Relaxed structures: I4/mcm TlInSe2(100) on I4/mmm Ba2ZnN2(110)

2 cells of TlInSe2(100) on 3 of Ba2ZnN2(110), with [001] along [1-1-1]; the film is strained by +3.4% and −0.8% in the plane and −0.7% along its normal. The learned potential PET-MAD placed the film on the substrate, for up to three pairs of terminations. DFT then relaxed up to 6 Å on each side of the interface, with the rest of the substrate held and the rest of the film rigid, and the same atoms of each slab alone.

The interface (48 Ba, 24 In, 48 N, 48 Se, 24 Tl and 24 Zn atoms), relaxed in r2SCAN+rVV10:
216
Lattice="2.9315 6.4571 0 -14.6575 6.4571 0 0 0 60.48" pbc="T T F"
Ba 0 2.092 7.178
Ba -8.793 4.366 7.178
Ba -2.93 4.366 7.178
Zn -11.736 6.453 7.205
Zn -5.873 6.453 7.205
Zn -0.01 6.453 7.205
Ba -8.794 8.55 7.178
Ba -2.931 8.55 7.178
Ba -11.725 10.823 7.178
N -2.936 1.811 7.318
N -5.887 4.637 7.321
N -0.024 4.637 7.321
N -11.731 8.268 7.318
N -5.868 8.268 7.318
N -8.818 11.094 7.321
N -0.006 1.819 9.995
N -8.805 4.638 9.996
N -2.942 4.638 9.996
Zn -8.8 6.457 10.002
Zn -2.937 6.457 10.002
Zn 2.926 6.457 10.002
N -8.801 8.277 9.995
N -2.938 8.276 9.995
N -11.737 11.095 9.996
Ba -2.933 2.002 10.09
Ba -5.866 4.459 10.092
Ba -0.003 4.459 10.092
Ba -11.727 8.46 10.09
Ba -5.864 8.46 10.09
Ba -8.797 10.916 10.092
N -2.931 1.824 13.009
Ba 0 2.006 13.009
Ba -8.794 4.451 13.009
Ba -2.932 4.451 13.009
N -5.863 4.633 13.009
N 0 4.633 13.009
Zn -11.726 6.457 13.009
Zn -5.863 6.457 13.009
Zn 0 6.457 13.009
N -11.726 8.281 13.009
N -5.863 8.281 13.009
Ba -8.794 8.463 13.009
Ba -2.932 8.463 13.009
Ba -11.726 10.908 13.009
N -8.794 11.09 13.009
Zn 0 0 15.94
N 0 1.824 15.94
Ba -2.932 2.006 15.94
Ba -5.863 4.451 15.94
Ba 0 4.451 15.94
N -8.794 4.633 15.94
N -2.932 4.633 15.94
Zn -8.794 6.457 15.94
Zn -2.932 6.457 15.94
N -8.794 8.281 15.94
N -2.932 8.281 15.94
Ba -11.726 8.463 15.94
Ba -5.863 8.463 15.94
Ba -8.794 10.908 15.94
N -11.726 11.09 15.94
N -2.931 1.824 18.872
Ba 0 2.006 18.872
Ba -8.794 4.451 18.872
Ba -2.932 4.451 18.872
N -5.863 4.633 18.872
N 0 4.633 18.872
Zn -11.726 6.457 18.872
Zn -5.863 6.457 18.872
Zn 0 6.457 18.872
N -11.726 8.281 18.872
N -5.863 8.281 18.872
Ba -8.794 8.463 18.872
Ba -2.932 8.463 18.872
Ba -11.726 10.908 18.872
N -8.794 11.09 18.872
Zn 0 0 21.803
N 0 1.824 21.803
Ba -2.932 2.006 21.803
Ba -5.863 4.451 21.803
Ba 0 4.451 21.803
N -8.794 4.633 21.803
N -2.932 4.633 21.803
Zn -8.794 6.457 21.803
Zn -2.932 6.457 21.803
N -8.794 8.281 21.803
N -2.932 8.281 21.803
Ba -11.726 8.463 21.803
Ba -5.863 8.463 21.803
Ba -8.794 10.908 21.803
N -11.726 11.09 21.803
Ba 0.041 1.977 24.718
Ba -8.812 4.393 24.727
Ba -2.908 4.408 24.72
Ba -8.798 8.409 24.737
Ba -2.946 8.399 24.745
Ba -11.727 10.901 24.742
N -3.017 1.776 24.801
N -5.841 4.544 24.786
N 0.031 4.605 24.779
Zn -11.715 6.422 24.771
Zn -5.85 6.37 24.813
Zn -0.014 6.416 24.787
N -11.707 8.241 24.765
N -5.83 8.183 24.845
N -8.794 11.059 24.777
N -0.048 1.76 27.383
N -8.692 4.642 27.377
N -2.882 4.58 27.447
N -8.86 8.276 27.506
N -11.648 11.042 27.51
Ba -2.828 2.003 27.613
Ba -5.896 4.368 27.64
Zn -8.787 6.447 27.576
Zn -11.702 12.868 27.6
Zn -2.932 6.356 27.658
Ba -11.699 8.482 27.67
Ba -8.83 10.842 27.66
Ba 0.07 4.332 27.774
Ba -5.987 8.535 27.786
N -2.984 8.174 27.929
Tl -2.956 7.518 30.298
Se -6.074 6.043 30.547
Se 0.257 6.866 30.511
Se -13.374 9.13 30.573
Se -7.157 10.246 30.569
In -0.722 1.561 31.826
In -8.096 4.931 31.811
Tl -10.248 9.667 31.872
Tl -4.279 3.554 32.034
In 0.738 4.786 32.014
Tl -11.779 6.454 32.019
In -6.58 8.151 32.036
Se -1.312 3.711 33.235
Se -8.661 7.078 33.244
Se -4.544 9.269 33.242
Se -11.865 12.334 33.259
Se -12.222 8.633 34.425
Se -8.291 10.778 34.43
Se -4.937 5.416 34.479
Se -0.941 7.559 34.465
Tl -0.726 1.642 35.84
Tl -8.055 4.87 35.84
In -2.926 6.479 35.83
In -10.255 9.707 35.83
In -4.395 3.251 35.877
Tl 0.738 4.872 35.867
In -11.723 6.48 35.877
Tl -6.591 8.101 35.867
Se -2.411 4.321 37.245
Se -9.74 7.549 37.245
Se -3.446 8.636 37.245
Se -10.775 11.865 37.245
Se -6.073 5.938 38.466
Se 0.219 7.024 38.47
Se -13.401 9.167 38.466
Se -7.109 10.252 38.47
In -0.728 1.636 39.837
In -8.056 4.864 39.837
Tl -2.925 6.484 39.847
Tl -10.253 9.713 39.847
Tl -4.392 3.258 39.874
In 0.735 4.866 39.884
Tl -11.721 6.486 39.874
In -6.593 8.094 39.884
Se -1.247 3.793 41.252
Se -8.576 7.022 41.252
Se -4.609 9.164 41.252
Se -11.938 12.392 41.252
Se -4.911 5.409 42.477
Se -0.943 7.552 42.473
Se -12.239 8.638 42.477
Se -8.271 10.781 42.473
In -2.926 6.479 43.844
In -10.255 9.707 43.844
Tl -0.726 1.642 43.854
In -4.395 3.251 43.891
Tl -8.055 4.87 43.854
Tl 0.738 4.872 43.88
In -11.723 6.48 43.891
Tl -6.591 8.101 43.88
Se -2.411 4.321 45.259
Se -9.74 7.549 45.259
Se -3.446 8.636 45.259
Se -10.775 11.865 45.259
Se -6.073 5.938 46.48
Se 0.219 7.024 46.484
Se -13.401 9.167 46.48
Se -7.109 10.252 46.484
In -0.728 1.636 47.851
Tl -4.392 3.258 47.887
In -8.056 4.864 47.851
In 0.735 4.866 47.897
Tl -11.721 6.486 47.887
Tl -2.925 6.484 47.861
In -6.593 8.094 47.897
Tl -10.253 9.713 47.861
Se -1.258 3.804 49.248
Se -8.587 7.033 49.248
Se -4.6 9.151 49.248
Se -11.928 12.38 49.248
Se -4.934 5.438 50.534
Se -0.91 7.521 50.532
Se -12.263 8.666 50.534
Se -8.239 10.75 50.532
Tl -0.731 1.671 51.742
Tl -8.059 4.9 51.742
Tl 0.765 4.888 51.785
Tl -6.564 8.116 51.785
In -2.919 6.474 51.934
In -10.248 9.702 51.934
In -4.4 3.25 51.952
In -11.729 6.478 51.952
Se -2.377 4.283 53.222
Se -9.705 7.511 53.222
Se -3.486 8.664 53.217
Se -10.815 11.893 53.217

The strained slab of I4/mcm TlInSe2(100) alone (24 In, 48 Se and 24 Tl atoms), relaxed in r2SCAN+rVV10:
96
Lattice="2.9315 6.4571 0 -14.6575 6.4571 0 0 0 35.84" pbc="T T F"
Se -6.06 5.892 6.544
Se 0.235 7.008 6.541
Se -13.383 9.115 6.55
Se -7.094 10.24 6.542
In -0.666 1.531 7.855
In -7.993 4.76 7.855
In 0.655 4.823 7.872
In -6.676 8.055 7.873
Tl -4.287 2.858 8.03
Tl -11.616 6.096 8.032
Tl -3.264 6.277 7.997
Tl -10.582 9.51 7.999
Se -1.292 3.702 9.273
Se -8.618 6.931 9.277
Se -4.613 9.024 9.273
Se -11.944 12.251 9.274
Se -4.917 5.381 10.57
Se -0.905 7.487 10.577
Se -12.245 8.611 10.57
Se -8.235 10.716 10.575
Tl -0.713 1.595 11.918
Tl -8.042 4.823 11.918
Tl 0.751 4.825 11.944
In -2.914 6.432 11.907
Tl -6.578 8.053 11.944
In -10.243 9.66 11.907
In -4.382 3.204 11.954
In -11.711 6.433 11.954
Se -2.398 4.274 13.322
Se -9.727 7.502 13.322
Se -3.433 8.589 13.322
Se -10.762 11.818 13.322
Se -6.06 5.891 14.543
Se 0.232 6.977 14.547
Se -13.389 9.12 14.543
Se -7.097 10.205 14.547
In -0.715 1.589 15.914
In -8.044 4.817 15.914
Tl -2.912 6.437 15.925
Tl -10.241 9.666 15.925
Tl -4.38 3.211 15.951
In 0.748 4.819 15.961
Tl -11.708 6.439 15.951
In -6.581 8.047 15.961
Se -1.235 3.747 17.329
Se -8.564 6.975 17.329
Se -4.597 9.117 17.329
Se -11.926 12.345 17.329
Se -4.898 5.362 18.554
Se -0.93 7.505 18.55
Se -12.227 8.591 18.554
Se -8.259 10.734 18.55
Tl -0.713 1.595 19.932
Tl -8.042 4.823 19.932
In -2.914 6.432 19.921
In -10.243 9.66 19.921
In -4.382 3.204 19.968
Tl 0.751 4.825 19.958
In -11.711 6.433 19.968
Tl -6.578 8.053 19.958
Se -2.398 4.274 21.336
Se -9.727 7.502 21.336
Se -3.433 8.589 21.336
Se -10.762 11.818 21.336
Se -6.06 5.891 22.557
Se 0.232 6.977 22.561
Se -13.389 9.12 22.557
Se -7.097 10.205 22.561
In -0.715 1.589 23.928
In -8.044 4.817 23.928
Tl -2.912 6.437 23.939
Tl -10.241 9.666 23.939
Tl -4.38 3.211 23.965
In 0.748 4.819 23.975
Tl -11.708 6.439 23.965
In -6.581 8.047 23.975
Se -1.246 3.757 25.325
Se -8.574 6.986 25.325
Se -4.587 9.104 25.325
Se -11.916 12.333 25.325
Se -4.921 5.39 26.611
Se -0.897 7.474 26.61
Se -12.25 8.619 26.611
Se -8.226 10.703 26.61
Tl -0.718 1.624 27.82
Tl -8.047 4.853 27.82
Tl 0.777 4.841 27.863
Tl -6.551 8.069 27.863
In -4.387 3.203 28.029
In -11.716 6.431 28.029
In -2.907 6.427 28.012
In -10.235 9.655 28.012
Se -2.364 4.236 29.299
Se -9.693 7.464 29.299
Se -3.474 8.617 29.295
Se -10.803 11.846 29.295
